Relaxed structures from a DFT study of Th at the Σ5 (210)[001] symmetric tilt grain boundary in fcc Ir

They can include metastable forms and reference structures, such as a clean host or a free molecule. Learned potentials proposed many of the starting structures, and made any amorphous part.

A periodic cell (Ir149Th), relaxed in r2SCAN with the first 25 atoms held:
150
Lattice="9.6125 4.2988 0 0 8.5976 0 0 0 26.6006" pbc="T T T"
Ir 0 0.479 1.174
Ir 1.923 4.778 1.174
Ir 5.767 4.778 1.174
Ir 3.845 9.077 1.174
Ir 7.69 9.077 1.174
Ir 0 3.017 1.84
Ir 3.845 3.017 1.84
Ir 1.923 7.316 1.84
Ir 5.767 7.316 1.84
Ir 7.69 11.615 1.84
Ir 0 2.996 24.702
Ir 3.845 2.996 24.702
Ir 1.923 7.295 24.702
Ir 5.767 7.295 24.702
Ir 7.69 11.594 24.702
Ir 0 0.45 25.368
Ir 1.923 4.749 25.368
Ir 5.767 4.749 25.368
Ir 3.845 9.048 25.368
Ir 7.69 9.048 25.368
Ir 1.922 2.208 26.577
Ir 0 6.507 26.577
Ir 3.845 6.507 26.577
Ir 7.69 6.507 26.577
Ir 5.767 10.806 26.577
Ir 1.921 1.3 2.737
Ir 0 5.599 2.736
Ir 3.844 5.598 2.741
Ir 7.689 5.599 2.736
Ir 5.769 9.898 2.737
Ir 1.922 3.856 3.627
Ir 5.767 3.856 3.628
Ir 3.845 8.154 3.633
Ir 7.69 8.155 3.63
Ir 9.611 12.454 3.63
Ir 3.845 2.151 4.432
Ir 1.921 6.456 4.435
Ir 5.768 6.456 4.434
Ir 9.61 6.453 4.437
Ir 7.691 10.752 4.437
Ir 0.001 4.73 5.305
Ir 3.844 4.729 5.304
Ir 7.687 4.73 5.304
Ir 1.921 9.028 5.31
Ir 5.766 9.027 5.31
Ir 1.92 3.014 6.196
Ir 5.769 3.013 6.196
Ir 3.845 7.314 6.208
Ir 7.69 7.311 6.2
Ir 9.611 11.611 6.2
Ir 0.003 1.304 6.981
Ir 1.922 5.605 6.979
Ir 5.766 5.605 6.979
Ir 3.844 9.905 6.994
Ir 7.686 9.902 6.981
Ir 3.844 3.904 7.846
Ir 0.005 3.884 7.883
Ir 7.683 3.883 7.883
Ir 1.924 8.18 7.89
Ir 5.764 8.179 7.89
Ir 1.924 2.162 8.74
Ir 0 6.458 8.741
Ir 7.689 6.458 8.741
Ir 5.764 10.76 8.741
Ir 3.844 6.458 8.76
Ir 9.583 4.742 9.538
Ir 7.717 9.041 9.538
Ir 1.92 4.758 9.557
Ir 5.768 4.758 9.557
Ir 3.844 9.06 9.595
Ir 3.843 3.038 10.438
Ir 9.603 7.311 10.45
Ir 7.697 11.61 10.449
Ir 1.908 7.299 10.466
Ir 5.78 7.299 10.467
Ir 1.874 1.265 11.278
Ir 5.814 9.862 11.279
Ir 3.844 5.514 11.361
Ir 7.738 5.623 11.353
Ir 9.562 9.922 11.354
Ir 1.844 3.888 12.036
Ir 5.844 3.888 12.036
Ir 3.844 8.045 12.04
Ir 7.69 8.145 12.061
Ir 9.61 12.443 12.061
Ir 0.043 2.093 13.268
Th 3.843 2.117 13.27
Ir 1.922 6.375 13.273
Ir 5.765 6.375 13.271
Ir 7.645 10.689 13.271
Ir 1.845 3.878 14.503
Ir 5.845 3.878 14.503
Ir 3.844 8.035 14.498
Ir 7.69 8.132 14.478
Ir 9.611 12.43 14.478
Ir 3.845 5.505 15.181
Ir 7.739 5.612 15.187
Ir 9.562 9.911 15.187
Ir 1.874 1.254 15.261
Ir 5.814 9.851 15.261
Ir 3.844 3.026 16.104
Ir 1.909 7.287 16.074
Ir 5.779 7.287 16.073
Ir 9.604 7.3 16.09
Ir 7.696 11.598 16.09
Ir 3.844 9.045 16.943
Ir 1.921 4.744 16.982
Ir 5.769 4.743 16.981
Ir 9.584 4.726 17
Ir 7.717 9.025 17
Ir 1.924 2.146 17.8
Ir -0.001 6.441 17.799
Ir 3.844 6.442 17.781
Ir 7.689 6.442 17.799
Ir 5.764 10.744 17.799
Ir 0.005 3.867 18.657
Ir 3.845 3.887 18.694
Ir 7.684 3.867 18.658
Ir 1.924 8.164 18.651
Ir 5.765 8.163 18.651
Ir 3.844 9.886 19.546
Ir 0.003 1.285 19.558
Ir 1.921 5.587 19.561
Ir 5.767 5.587 19.561
Ir 7.686 9.883 19.559
Ir 1.92 2.994 20.343
Ir 5.77 2.993 20.343
Ir -0.001 7.292 20.339
Ir 3.845 7.295 20.331
Ir 7.691 7.291 20.339
Ir 0.001 4.709 21.236
Ir 3.844 4.709 21.237
Ir 7.687 4.709 21.236
Ir 1.922 9.007 21.231
Ir 5.767 9.007 21.23
Ir 3.845 2.13 22.109
Ir 1.921 6.434 22.107
Ir 5.768 6.434 22.107
Ir 9.611 6.431 22.104
Ir 7.691 10.73 22.104
Ir 1.922 3.832 22.912
Ir 5.768 3.833 22.912
Ir 3.845 8.131 22.906
Ir 7.691 8.132 22.909
Ir 9.611 12.431 22.91
Ir 1.921 1.277 23.802
Ir -0.001 5.576 23.803
Ir 3.845 5.575 23.798
Ir 7.689 5.576 23.803
Ir 5.768 9.875 23.802

A periodic cell (Ir149Th), relaxed in r2SCAN with the first 25 atoms held:
150
Lattice="9.6125 4.2988 0 0 8.5976 0 0 0 26.6006" pbc="T T T"
Ir 0 0.479 1.174
Ir 1.923 4.778 1.174
Ir 5.767 4.778 1.174
Ir 3.845 9.077 1.174
Ir 7.69 9.077 1.174
Ir 0 3.017 1.84
Ir 3.845 3.017 1.84
Ir 1.923 7.316 1.84
Ir 5.767 7.316 1.84
Ir 7.69 11.615 1.84
Ir 0 2.996 24.702
Ir 3.845 2.996 24.702
Ir 1.923 7.295 24.702
Ir 5.767 7.295 24.702
Ir 7.69 11.594 24.702
Ir 0 0.45 25.368
Ir 1.923 4.749 25.368
Ir 5.767 4.749 25.368
Ir 3.845 9.048 25.368
Ir 7.69 9.048 25.368
Ir 1.922 2.208 26.577
Ir 0 6.507 26.577
Ir 3.845 6.507 26.577
Ir 7.69 6.507 26.577
Ir 5.767 10.806 26.577
Ir 1.922 1.31 2.743
Ir 0 5.61 2.74
Ir 3.845 5.609 2.74
Ir 7.69 5.609 2.741
Ir 5.767 9.908 2.741
Ir 1.922 3.872 3.639
Ir 5.768 3.873 3.636
Ir 3.846 8.172 3.639
Ir 7.689 8.171 3.636
Ir 9.611 12.47 3.639
Ir 3.846 2.175 4.444
Ir 1.922 6.476 4.443
Ir 5.768 6.475 4.442
Ir 9.611 6.474 4.444
Ir 7.689 10.774 4.442
Ir 3.846 4.759 5.309
Ir 7.688 4.756 5.317
Ir 1.922 9.055 5.316
Ir 5.768 9.054 5.317
Ir 9.611 9.058 5.309
Ir 1.922 3.048 6.212
Ir 5.768 3.05 6.215
Ir 0.002 7.346 6.22
Ir 3.843 7.346 6.219
Ir 7.69 7.348 6.215
Ir 0 1.345 6.997
Ir 1.922 5.639 6.994
Ir 5.767 5.643 6.993
Ir 3.845 9.943 6.997
Ir 7.69 9.942 6.992
Ir 0.002 3.932 7.889
Ir 3.843 3.932 7.889
Ir 7.696 3.927 7.898
Ir 1.923 8.228 7.904
Ir 5.762 8.227 7.898
Ir 1.922 2.222 8.758
Ir 0.008 6.51 8.776
Ir 3.837 6.51 8.775
Ir 7.691 6.507 8.763
Ir 5.766 10.806 8.764
Ir 0.012 0.517 9.584
Ir 1.922 4.813 9.579
Ir 5.761 4.815 9.563
Ir 3.833 9.114 9.584
Ir 7.694 9.113 9.563
Ir 3.854 3.082 10.476
Ir 1.922 7.374 10.497
Ir 5.753 7.37 10.466
Ir 9.603 7.381 10.476
Ir 7.704 11.669 10.466
Ir 7.679 5.638 11.341
Ir 5.777 9.938 11.341
Ir 1.922 1.362 11.393
Ir 3.851 5.659 11.38
Ir 9.605 9.957 11.38
Ir 5.815 3.932 12.037
Ir 7.642 8.23 12.037
Ir 1.922 3.908 12.063
Ir 0.008 8.237 12.092
Ir 3.837 8.238 12.091
Ir 4.046 2.288 13.111
Ir 9.409 6.585 13.112
Ir 1.922 6.498 13.196
Ir 5.825 6.329 13.253
Ir 7.632 10.627 13.255
Ir 5.805 3.77 14.492
Ir 1.923 3.996 14.471
Ir 4.003 7.9 14.483
Ir 7.652 8.069 14.492
Ir 9.455 12.198 14.483
Th 1.922 1.158 14.579
Ir 7.721 5.533 15.146
Ir 5.735 9.832 15.145
Ir 3.907 5.493 15.213
Ir 9.55 9.792 15.213
Ir 0.016 2.963 16.059
Ir 3.83 2.963 16.06
Ir 1.923 7.197 16.077
Ir 5.818 7.247 16.141
Ir 7.638 11.546 16.141
Ir 0.003 0.361 16.937
Ir 3.842 8.96 16.936
Ir 1.923 4.635 16.993
Ir 5.79 4.705 16.972
Ir 7.667 9.003 16.972
Ir 1.922 2.079 17.748
Ir 0 6.387 17.785
Ir 3.844 6.388 17.785
Ir 7.724 6.377 17.783
Ir 5.733 10.676 17.783
Ir 3.847 3.816 18.648
Ir 1.922 8.124 18.624
Ir 9.611 8.115 18.648
Ir 7.674 3.815 18.674
Ir 5.785 8.113 18.674
Ir 0.009 1.237 19.528
Ir 3.834 9.835 19.528
Ir 1.922 5.543 19.56
Ir 5.769 5.544 19.553
Ir 7.687 9.844 19.554
Ir 1.923 2.959 20.345
Ir 5.765 2.952 20.323
Ir 0.005 7.255 20.329
Ir 3.841 7.255 20.329
Ir 7.694 7.25 20.323
Ir 3.847 4.68 21.229
Ir 7.693 4.679 21.233
Ir 1.922 8.981 21.221
Ir 5.764 8.977 21.233
Ir 9.609 8.979 21.229
Ir 3.849 2.108 22.096
Ir 1.923 6.412 22.101
Ir 5.768 6.41 22.102
Ir 9.609 6.408 22.095
Ir 7.689 10.709 22.102
Ir 1.923 3.811 22.899
Ir 5.767 3.814 22.905
Ir 0 8.116 22.906
Ir 3.845 8.116 22.906
Ir 7.69 8.113 22.905
Ir 1.922 1.264 23.8
Ir 0 5.565 23.799
Ir 3.845 5.565 23.798
Ir 7.689 5.566 23.801
Ir 5.768 9.865 23.8

A periodic cell (Ir149Th), relaxed in r2SCAN with the first 25 atoms held:
150
Lattice="9.6125 4.2988 0 0 8.5976 0 0 0 26.6006" pbc="T T T"
Ir 0 0.479 1.174
Ir 1.923 4.778 1.174
Ir 5.767 4.778 1.174
Ir 3.845 9.077 1.174
Ir 7.69 9.077 1.174
Ir 0 3.017 1.84
Ir 3.845 3.017 1.84
Ir 1.923 7.316 1.84
Ir 5.767 7.316 1.84
Ir 7.69 11.615 1.84
Ir 0 2.996 24.702
Ir 3.845 2.996 24.702
Ir 1.923 7.295 24.702
Ir 5.767 7.295 24.702
Ir 7.69 11.594 24.702
Ir 0 0.45 25.368
Ir 1.923 4.749 25.368
Ir 5.767 4.749 25.368
Ir 3.845 9.048 25.368
Ir 7.69 9.048 25.368
Ir 1.922 2.208 26.577
Ir 0 6.507 26.577
Ir 3.845 6.507 26.577
Ir 7.69 6.507 26.577
Ir 5.767 10.806 26.577
Ir 1.922 1.287 2.74
Ir 0 5.589 2.741
Ir 3.845 5.589 2.741
Ir 7.689 5.59 2.738
Ir 5.768 9.889 2.739
Ir 1.922 3.837 3.64
Ir 5.767 3.839 3.634
Ir 0 8.141 3.633
Ir 3.844 8.141 3.633
Ir 7.69 8.139 3.634
Ir 3.848 2.133 4.445
Ir 1.922 6.436 4.44
Ir 5.768 6.435 4.439
Ir 9.609 6.432 4.445
Ir 7.689 10.733 4.439
Ir 3.847 4.704 5.311
Ir 7.693 4.703 5.307
Ir 1.922 9.005 5.319
Ir 5.764 9.002 5.308
Ir 9.609 9.003 5.311
Ir 1.922 2.984 6.194
Ir 5.764 2.976 6.215
Ir 0.004 7.28 6.21
Ir 3.841 7.28 6.21
Ir 7.694 7.275 6.215
Ir 0.01 1.261 7.011
Ir 1.922 5.567 6.979
Ir 5.769 5.568 6.986
Ir 3.834 9.859 7.011
Ir 7.687 9.866 6.987
Ir -0.001 3.838 7.893
Ir 3.846 3.838 7.892
Ir 7.674 3.836 7.867
Ir 1.922 8.146 7.917
Ir 5.785 8.135 7.867
Ir 1.921 2.102 8.792
Ir 0.001 6.41 8.756
Ir 3.843 6.41 8.756
Ir 7.723 6.399 8.756
Ir 5.732 10.699 8.756
Ir 1.923 4.657 9.546
Ir 0.003 0.384 9.602
Ir 5.788 4.726 9.566
Ir 3.842 8.983 9.602
Ir 7.668 9.025 9.566
Ir 5.817 7.267 10.396
Ir 7.639 11.566 10.396
Ir 0.015 2.982 10.483
Ir 3.829 2.982 10.483
Ir 1.922 7.218 10.462
Ir 3.907 5.514 11.33
Ir 9.549 9.813 11.331
Ir 7.714 5.551 11.39
Ir 5.741 9.849 11.391
Th 1.923 1.176 11.958
Ir 5.805 3.786 12.047
Ir 7.651 8.085 12.048
Ir 1.922 4.02 12.07
Ir 4.007 7.923 12.058
Ir 9.449 12.223 12.059
Ir 5.821 6.332 13.296
Ir 1.924 6.504 13.344
Ir 7.636 10.631 13.295
Ir 4.063 2.269 13.42
Ir 9.393 6.565 13.416
Ir 1.923 3.888 14.472
Ir 5.816 3.919 14.503
Ir 0.007 8.217 14.454
Ir 3.837 8.218 14.454
Ir 7.642 8.217 14.503
Ir 1.922 1.346 15.15
Ir 3.85 5.643 15.162
Ir 7.68 5.625 15.203
Ir 5.779 9.924 15.202
Ir 9.608 9.941 15.162
Ir 1.922 7.357 16.045
Ir 3.855 3.066 16.062
Ir 5.753 7.353 16.075
Ir 9.603 7.364 16.062
Ir 7.704 11.652 16.075
Ir 0.012 0.498 16.957
Ir 1.923 4.792 16.959
Ir 5.762 4.796 16.977
Ir 3.832 9.096 16.957
Ir 7.695 9.095 16.977
Ir 1.922 2.203 17.781
Ir 0.007 6.49 17.766
Ir 3.837 6.491 17.766
Ir 7.691 6.488 17.778
Ir 5.767 10.787 17.778
Ir 7.696 3.909 18.644
Ir 1.923 8.209 18.638
Ir 5.762 8.208 18.644
Ir 0.002 3.913 18.652
Ir 3.843 3.913 18.652
Ir 0.001 1.324 19.543
Ir 1.922 5.618 19.546
Ir 5.767 5.622 19.548
Ir 3.843 9.922 19.543
Ir 7.689 9.921 19.548
Ir 1.923 3.027 20.328
Ir 5.768 3.027 20.325
Ir 0.002 7.324 20.32
Ir 3.844 7.323 20.32
Ir 7.691 7.326 20.325
Ir 3.846 4.737 21.231
Ir 7.689 4.734 21.224
Ir 1.922 9.032 21.225
Ir 5.767 9.032 21.224
Ir 9.611 9.036 21.23
Ir 3.846 2.152 22.098
Ir 1.923 6.453 22.097
Ir 5.768 6.452 22.099
Ir 9.611 6.451 22.097
Ir 7.689 10.751 22.1
Ir 1.922 3.848 22.901
Ir 5.768 3.849 22.904
Ir -0.001 8.148 22.901
Ir 3.846 8.147 22.901
Ir 7.69 8.147 22.904
Ir 1.922 1.287 23.797
Ir 0 5.586 23.799
Ir 3.844 5.587 23.799
Ir 7.69 5.586 23.799
Ir 5.767 9.885 23.799

A periodic cell (Ir149Th), relaxed in r2SCAN with the first 25 atoms held:
150
Lattice="9.6125 4.2988 0 0 8.5976 0 0 0 26.6006" pbc="T T T"
Ir 0 0.479 1.174
Ir 1.923 4.778 1.174
Ir 5.767 4.778 1.174
Ir 3.845 9.077 1.174
Ir 7.69 9.077 1.174
Ir 0 3.017 1.84
Ir 3.845 3.017 1.84
Ir 1.923 7.316 1.84
Ir 5.767 7.316 1.84
Ir 7.69 11.615 1.84
Ir 0 2.996 24.702
Ir 3.845 2.996 24.702
Ir 1.923 7.295 24.702
Ir 5.767 7.295 24.702
Ir 7.69 11.594 24.702
Ir 0 0.45 25.368
Ir 1.923 4.749 25.368
Ir 5.767 4.749 25.368
Ir 3.845 9.048 25.368
Ir 7.69 9.048 25.368
Ir 1.922 2.208 26.577
Ir 0 6.507 26.577
Ir 3.845 6.507 26.577
Ir 7.69 6.507 26.577
Ir 5.767 10.806 26.577
Ir 1.923 1.309 2.739
Ir 0.001 5.608 2.739
Ir 3.844 5.609 2.739
Ir 7.69 5.611 2.733
Ir 5.767 9.909 2.733
Ir 1.922 3.867 3.628
Ir 5.77 3.871 3.635
Ir 0 8.171 3.629
Ir 3.845 8.17 3.63
Ir 7.688 8.171 3.634
Ir 0 2.176 4.439
Ir 3.846 2.176 4.438
Ir 1.923 6.47 4.442
Ir 5.767 6.472 4.436
Ir 7.691 10.771 4.436
Ir 3.85 4.755 5.31
Ir 7.692 4.756 5.306
Ir 1.923 9.057 5.306
Ir 5.765 9.054 5.306
Ir 9.608 9.054 5.311
Ir 1.923 3.047 6.219
Ir 5.763 3.046 6.2
Ir 0.004 7.345 6.2
Ir 3.842 7.344 6.201
Ir 7.696 7.345 6.2
Ir 0.007 1.341 6.987
Ir 1.922 5.647 6.973
Ir 5.771 5.644 6.992
Ir 3.839 9.939 6.986
Ir 7.689 9.943 6.993
Ir 0.006 3.924 7.893
Ir 3.84 3.923 7.893
Ir 7.695 3.933 7.873
Ir 1.923 8.227 7.891
Ir 5.765 8.231 7.873
Ir 7.671 6.496 8.728
Ir 5.787 10.794 8.728
Ir 1.923 2.215 8.8
Ir 3.851 6.513 8.751
Ir 9.608 10.811 8.751
Ir 0.001 0.511 9.568
Ir 1.923 4.8 9.553
Ir 5.773 4.803 9.561
Ir 3.846 9.109 9.568
Ir 7.685 9.101 9.561
Ir 5.805 7.432 10.422
Ir 7.654 11.73 10.422
Ir 3.868 3.038 10.467
Ir 1.923 7.312 10.491
Ir 9.591 7.337 10.468
Ir 1.923 1.307 11.344
Ir 4.012 5.715 11.325
Ir 9.446 10.013 11.325
Ir 7.659 5.653 11.403
Ir 5.798 9.952 11.403
Ir 3.877 8.227 12.046
Ir 9.581 12.524 12.046
Ir 5.765 3.894 12.065
Ir 7.693 8.193 12.066
Th 1.924 4.164 12.315
Ir 3.938 1.997 13.323
Ir 9.523 6.298 13.321
Ir 1.924 6.882 13.267
Ir 5.776 6.359 13.356
Ir 7.685 10.659 13.356
Ir 5.775 3.757 14.486
Ir 3.893 8.067 14.51
Ir 7.687 8.056 14.486
Ir 9.567 12.367 14.51
Ir 1.922 3.624 14.721
Ir 1.924 1.146 15.188
Ir 0.017 5.509 15.158
Ir 3.83 5.508 15.157
Ir 7.67 5.532 15.189
Ir 5.79 9.831 15.189
Ir 1.924 7.213 16.05
Ir 3.916 2.923 16.12
Ir 5.767 7.248 16.083
Ir 9.542 7.223 16.122
Ir 7.692 11.547 16.084
Ir 1.922 4.706 17.033
Ir 5.762 4.685 16.965
Ir 9.61 4.683 16.974
Ir 3.849 8.982 16.975
Ir 7.697 8.984 16.965
Ir 1.923 2.086 17.786
Ir 0.001 6.395 17.78
Ir 3.845 6.394 17.78
Ir 7.671 6.38 17.807
Ir 5.788 10.68 17.806
Ir 3.851 3.821 18.665
Ir 7.685 3.821 18.655
Ir 1.923 8.123 18.654
Ir 5.775 8.119 18.654
Ir 9.608 8.12 18.666
Ir 0 1.244 19.551
Ir 1.923 5.55 19.555
Ir 5.761 5.543 19.556
Ir 3.845 9.842 19.551
Ir 7.696 9.842 19.556
Ir 1.923 2.957 20.332
Ir 5.77 2.953 20.339
Ir 0.003 7.257 20.332
Ir 3.845 7.256 20.331
Ir 7.689 7.253 20.339
Ir 0.002 4.681 21.236
Ir 3.842 4.68 21.237
Ir 7.689 4.68 21.233
Ir 1.922 8.979 21.231
Ir 5.767 8.979 21.233
Ir -0.001 2.112 22.103
Ir 3.846 2.112 22.104
Ir 1.923 6.411 22.109
Ir 5.766 6.41 22.103
Ir 7.692 10.709 22.103
Ir 1.922 3.813 22.909
Ir 5.767 3.815 22.909
Ir 0 8.114 22.906
Ir 3.845 8.114 22.905
Ir 7.691 8.114 22.909
Ir 1.923 1.263 23.797
Ir 0.001 5.566 23.803
Ir 3.845 5.566 23.802
Ir 7.689 5.566 23.801
Ir 5.768 9.865 23.801

A periodic cell (Ir149Th), relaxed in r2SCAN with the first 25 atoms held:
150
Lattice="9.6125 4.2988 0 0 8.5976 0 0 0 26.6006" pbc="T T T"
Ir 0 0.479 1.174
Ir 1.923 4.778 1.174
Ir 5.767 4.778 1.174
Ir 3.845 9.077 1.174
Ir 7.69 9.077 1.174
Ir 0 3.017 1.84
Ir 3.845 3.017 1.84
Ir 1.923 7.316 1.84
Ir 5.767 7.316 1.84
Ir 7.69 11.615 1.84
Ir 0 2.996 24.702
Ir 3.845 2.996 24.702
Ir 1.923 7.295 24.702
Ir 5.767 7.295 24.702
Ir 7.69 11.594 24.702
Ir 0 0.45 25.368
Ir 1.923 4.749 25.368
Ir 5.767 4.749 25.368
Ir 3.845 9.048 25.368
Ir 7.69 9.048 25.368
Ir 1.922 2.208 26.577
Ir 0 6.507 26.577
Ir 3.845 6.507 26.577
Ir 7.69 6.507 26.577
Ir 5.767 10.806 26.577
Ir 1.922 1.288 2.741
Ir 0.001 5.591 2.737
Ir 3.845 5.591 2.736
Ir 7.689 5.59 2.738
Ir 5.768 9.889 2.739
Ir 1.922 3.839 3.63
Ir 5.766 3.841 3.631
Ir 0 8.14 3.633
Ir 3.845 8.14 3.634
Ir 7.69 8.14 3.63
Ir 3.845 2.137 4.437
Ir 1.922 6.437 4.432
Ir 5.765 6.434 4.438
Ir 9.611 6.436 4.437
Ir 7.691 10.734 4.438
Ir 0.002 4.705 5.304
Ir 3.841 4.705 5.304
Ir 7.689 4.706 5.307
Ir 1.921 9.005 5.308
Ir 5.766 9.004 5.307
Ir 1.922 2.982 6.207
Ir 5.769 2.978 6.2
Ir 0.001 7.283 6.208
Ir 3.843 7.282 6.208
Ir 7.688 7.278 6.2
Ir -0.001 1.269 6.988
Ir 1.922 5.575 6.984
Ir 5.761 5.568 6.984
Ir 3.844 9.867 6.988
Ir 7.696 9.867 6.984
Ir 3.849 3.845 7.875
Ir 7.684 3.844 7.886
Ir 1.923 8.146 7.887
Ir 5.773 8.143 7.886
Ir 9.607 8.144 7.875
Ir 7.669 6.404 8.733
Ir 5.787 10.703 8.734
Ir 1.922 2.111 8.755
Ir -0.001 6.419 8.759
Ir 3.844 6.419 8.76
Ir 1.922 4.73 9.504
Ir 5.76 4.709 9.574
Ir 9.61 4.708 9.564
Ir 3.847 9.007 9.564
Ir 7.695 9.008 9.574
Ir 3.916 2.946 10.419
Ir 9.54 7.245 10.417
Ir 1.921 7.235 10.488
Ir 5.766 7.269 10.457
Ir 7.69 11.569 10.456
Ir 1.921 1.171 11.353
Ir 0.015 5.529 11.384
Ir 3.828 5.528 11.383
Ir 7.669 5.552 11.352
Ir 5.787 9.85 11.353
Ir 1.921 3.652 11.816
Ir 3.889 8.088 12.029
Ir 9.568 12.387 12.029
Ir 5.773 3.779 12.053
Ir 7.685 8.079 12.053
Ir 3.946 2 13.236
Ir 9.511 6.298 13.235
Ir 5.773 6.369 13.192
Ir 7.684 10.668 13.193
Ir 1.924 6.869 13.252
Th 1.923 4.145 14.228
Ir 5.764 3.877 14.475
Ir 3.876 8.209 14.492
Ir 7.693 8.176 14.475
Ir 9.579 12.507 14.492
Ir 7.658 5.638 15.142
Ir 5.799 9.937 15.143
Ir 1.921 1.288 15.199
Ir 4.01 5.699 15.215
Ir 9.448 9.997 15.216
Ir 1.922 7.294 16.048
Ir 3.866 3.02 16.071
Ir 9.59 7.318 16.071
Ir 5.803 7.415 16.117
Ir 7.653 11.713 16.117
Ir 0 0.491 16.971
Ir 1.922 4.78 16.987
Ir 5.77 4.782 16.979
Ir 3.844 9.089 16.971
Ir 7.685 9.082 16.978
Ir 1.921 2.194 17.741
Ir 3.849 6.492 17.789
Ir 7.67 6.476 17.812
Ir 5.787 10.774 17.812
Ir 9.607 10.791 17.79
Ir 0.005 3.904 18.649
Ir 3.839 3.904 18.649
Ir 1.922 8.207 18.65
Ir 7.693 3.912 18.667
Ir 5.764 8.211 18.668
Ir 5.769 5.622 19.547
Ir 7.687 9.921 19.547
Ir 0.006 1.319 19.552
Ir 1.921 5.625 19.568
Ir 3.838 9.917 19.553
Ir 1.923 3.024 20.321
Ir 5.762 3.023 20.339
Ir 0.004 7.322 20.34
Ir 3.841 7.321 20.339
Ir 7.695 7.322 20.339
Ir 3.849 4.732 21.231
Ir 7.692 4.733 21.234
Ir 1.922 9.034 21.234
Ir 5.764 9.031 21.234
Ir 9.608 9.031 21.23
Ir 3.846 2.152 22.103
Ir 1.923 6.446 22.099
Ir 5.766 6.449 22.105
Ir 9.611 6.452 22.102
Ir 7.691 10.748 22.105
Ir 1.922 3.841 22.911
Ir 5.769 3.847 22.905
Ir -0.001 8.146 22.91
Ir 3.845 8.146 22.91
Ir 7.687 8.146 22.906
Ir 1.922 1.285 23.8
Ir 0 5.584 23.801
Ir 3.844 5.586 23.801
Ir 7.689 5.587 23.806
Ir 5.767 9.886 23.806

A periodic cell (Ir149Th), relaxed in r2SCAN with the first 25 atoms held:
150
Lattice="9.6125 4.2988 0 0 8.5976 0 0 0 26.6006" pbc="T T T"
Ir 0 0.479 1.174
Ir 1.923 4.778 1.174
Ir 5.767 4.778 1.174
Ir 3.845 9.077 1.174
Ir 7.69 9.077 1.174
Ir 0 3.017 1.84
Ir 3.845 3.017 1.84
Ir 1.923 7.316 1.84
Ir 5.767 7.316 1.84
Ir 7.69 11.615 1.84
Ir 0 2.996 24.702
Ir 3.845 2.996 24.702
Ir 1.923 7.295 24.702
Ir 5.767 7.295 24.702
Ir 7.69 11.594 24.702
Ir 0 0.45 25.368
Ir 1.923 4.749 25.368
Ir 5.767 4.749 25.368
Ir 3.845 9.048 25.368
Ir 7.69 9.048 25.368
Ir 1.922 2.208 26.577
Ir 0 6.507 26.577
Ir 3.845 6.507 26.577
Ir 7.69 6.507 26.577
Ir 5.767 10.806 26.577
Ir 1.923 1.301 2.738
Ir 0 5.599 2.739
Ir 3.845 5.6 2.739
Ir 7.69 5.6 2.739
Ir 5.767 9.899 2.738
Ir 1.922 3.858 3.634
Ir 5.767 3.858 3.634
Ir 0 8.156 3.633
Ir 3.845 8.155 3.634
Ir 7.689 8.156 3.634
Ir 0.001 2.157 4.439
Ir 3.845 2.158 4.434
Ir 1.923 6.455 4.44
Ir 5.766 6.455 4.44
Ir 7.689 10.755 4.439
Ir 3.844 4.731 5.311
Ir 7.69 4.733 5.307
Ir 1.922 9.03 5.31
Ir 5.767 9.031 5.31
Ir 9.611 9.031 5.307
Ir 1.921 3.016 6.21
Ir 5.769 3.016 6.21
Ir -0.001 7.314 6.209
Ir 3.845 7.313 6.21
Ir 7.69 7.314 6.209
Ir 1.921 5.605 6.989
Ir 5.768 5.605 6.988
Ir 9.611 5.606 6.988
Ir 3.845 9.908 6.982
Ir 7.691 9.905 6.988
Ir 0 3.889 7.888
Ir 3.845 3.886 7.887
Ir 7.691 3.889 7.888
Ir 1.924 8.189 7.884
Ir 5.766 8.189 7.884
Ir 1.923 2.167 8.76
Ir -0.001 6.463 8.754
Ir 3.845 6.46 8.761
Ir 7.69 6.463 8.755
Ir 5.767 10.764 8.76
Ir 3.845 9.067 9.548
Ir 0.003 0.464 9.563
Ir 1.925 4.764 9.566
Ir 5.764 4.764 9.566
Ir 7.687 9.061 9.563
Ir 0 3.011 10.457
Ir 3.845 3.032 10.467
Ir 1.921 7.319 10.452
Ir 5.769 7.319 10.452
Ir 7.69 11.608 10.457
Ir 1.921 1.303 11.371
Ir 0.009 5.594 11.352
Ir 3.845 5.612 11.375
Ir 7.681 5.594 11.353
Ir 5.768 9.9 11.37
Ir 1.914 3.844 12.037
Ir 5.776 3.844 12.036
Ir 7.692 8.133 12.027
Ir 3.845 8.187 11.983
Ir 9.61 12.433 12.027
Ir 9.562 6.409 13.134
Ir 7.74 10.708 13.133
Ir 3.846 2.1 13.246
Ir 1.887 6.361 13.258
Ir 5.803 6.361 13.258
Ir 1.896 3.853 14.45
Ir 5.796 3.852 14.449
Ir 3.846 8.043 14.353
Ir 7.711 8.115 14.44
Ir 9.594 12.415 14.44
Ir 1.839 1.317 15.001
Ir 5.852 9.914 15
Ir 3.846 5.609 15.108
Ir 7.747 5.561 15.09
Ir 9.556 9.861 15.09
Ir 3.845 3.107 16.002
Ir 1.879 7.227 15.978
Ir 5.812 7.227 15.979
Ir 9.605 7.317 16.054
Ir 7.699 11.617 16.053
Ir 0.023 0.441 16.931
Ir 7.667 9.038 16.931
Th 3.845 9.078 16.87
Ir 1.903 4.738 16.951
Ir 5.787 4.738 16.95
Ir 1.844 2.199 17.791
Ir 3.844 6.373 17.772
Ir 7.702 6.445 17.754
Ir 9.601 10.744 17.753
Ir 5.846 10.796 17.791
Ir 3.846 3.814 18.642
Ir 7.728 3.914 18.65
Ir 9.575 8.212 18.65
Ir 1.87 8.13 18.681
Ir 5.821 8.13 18.679
Ir 0.001 1.279 19.541
Ir 1.921 5.58 19.543
Ir 5.768 5.579 19.542
Ir 7.688 9.877 19.54
Ir 3.845 9.895 19.594
Ir 1.914 2.999 20.328
Ir 5.778 2.999 20.328
Ir 3.846 7.293 20.307
Ir 7.723 7.273 20.355
Ir 9.582 11.572 20.355
Ir 0 4.71 21.233
Ir 3.845 4.71 21.227
Ir 7.689 4.71 21.234
Ir 1.922 9.003 21.233
Ir 5.767 9.002 21.232
Ir 0.002 2.131 22.095
Ir 3.845 2.144 22.141
Ir 1.927 6.431 22.096
Ir 5.764 6.431 22.097
Ir 7.689 10.728 22.095
Ir 1.922 3.833 22.905
Ir 5.768 3.833 22.905
Ir 0.002 8.129 22.91
Ir 3.845 8.132 22.901
Ir 7.689 8.129 22.91
Ir 1.917 1.275 23.8
Ir 3.845 5.577 23.798
Ir 7.69 5.577 23.802
Ir 5.773 9.873 23.801
Ir 9.611 9.876 23.802
